Relaxed structures: Rh(111) on BaWO4(101) (scheelite structure)

The metal film is strained to fit the substrate, and the learned potential PET-MAD placed it. DFT then relaxed the substrate's upper half and the film's two nearest planes, with the rest of the film rigid.

The substrate's slab alone (8 Ba, 32 O and 8 W atoms), relaxed in r2SCAN+rVV10:
48
Lattice="2.1203 5.199 0 -12.7478 5.199 0 0 0 28.7896" pbc="T T F"
O -7.277 4.12 5.5
O 0.157 4.12 5.5
Ba -4.735 4.893 5.621
Ba -10.049 10.092 5.621
O -2.626 3.437 5.849
O -7.94 8.636 5.849
O -10.112 6.441 6.377
O -2.678 6.441 6.377
W -1.026 3.404 6.611
W -6.34 8.603 6.611
O -0.538 1.693 6.879
O -5.852 6.892 6.879
O -5.365 3.645 7.792
O -10.678 8.844 7.792
W -4.781 1.962 7.989
W -10.095 7.161 7.989
O -8.493 4.262 8.184
O -1.059 4.262 8.184
O -3.159 2.045 8.727
O -8.473 7.244 8.727
O -11.164 6.19 9.04
O -3.73 6.19 9.04
Ba -1.073 0.438 9.259
Ba -6.387 5.637 9.259
Ba -10.029 4.102 10.472
Ba -2.595 4.102 10.472
O -5.26 3.572 10.755
O -10.574 8.771 10.755
O -0.517 2.498 11.037
O -5.831 7.697 11.037
O -7.946 5.473 11.587
O -0.512 5.473 11.587
W -11.644 7.778 11.783
W -4.21 7.778 11.783
O -11.047 6.098 11.97
O -3.613 6.098 11.97
O -3.134 2.85 12.878
O -8.448 8.049 12.878
W -2.661 1.138 13.157
W -7.975 6.337 13.157
O -6.324 3.281 13.402
O 1.11 3.281 13.402
O -1.06 1.097 13.915
O -6.374 6.296 13.915
Ba -11.694 4.843 14.132
Ba -4.259 4.843 14.132
O -9.158 5.635 14.275
O -1.724 5.635 14.275

The strained film alone (48 Rh atoms), relaxed in r2SCAN+rVV10:
48
Lattice="2.1203 5.199 0 -12.7478 5.199 0 0 0 28.7896" pbc="T T F"
Rh -1.796 1.563 16.564
Rh -6.046 3.296 16.564
Rh -3.391 3.729 16.564
Rh -0.736 4.162 16.564
Rh -10.295 5.029 16.564
Rh -7.64 5.462 16.564
Rh -4.985 5.896 16.564
Rh -2.331 6.329 16.564
Rh -11.889 7.195 16.564
Rh -9.235 7.628 16.564
Rh -6.58 8.062 16.564
Rh -10.829 9.795 16.564
Rh -0.346 0.972 18.695
Rh -4.596 2.705 18.695
Rh -1.941 3.138 18.695
Rh 0.714 3.571 18.695
Rh -8.845 4.438 18.695
Rh -6.19 4.871 18.695
Rh -3.535 5.304 18.695
Rh -0.881 5.737 18.695
Rh -10.439 6.604 18.695
Rh -7.785 7.037 18.695
Rh -5.13 7.471 18.695
Rh -9.379 9.204 18.695
Rh -3.149 2.115 20.811
Rh -0.494 2.548 20.811
Rh -7.398 3.848 20.811
Rh -4.743 4.281 20.811
Rh -2.089 4.714 20.811
Rh 0.566 5.147 20.811
Rh -11.647 5.581 20.811
Rh -8.993 6.014 20.811
Rh -6.338 6.447 20.811
Rh -3.683 6.88 20.811
Rh -10.587 8.18 20.811
Rh -7.932 8.613 20.811
Rh -1.732 1.537 22.998
Rh -5.982 3.27 22.998
Rh -3.327 3.703 22.998
Rh -0.672 4.137 22.998
Rh -10.231 5.003 22.998
Rh -7.576 5.436 22.998
Rh -4.921 5.87 22.998
Rh -2.267 6.303 22.998
Rh -11.825 7.169 22.998
Rh -9.171 7.603 22.998
Rh -6.516 8.036 22.998
Rh -10.765 9.769 22.998
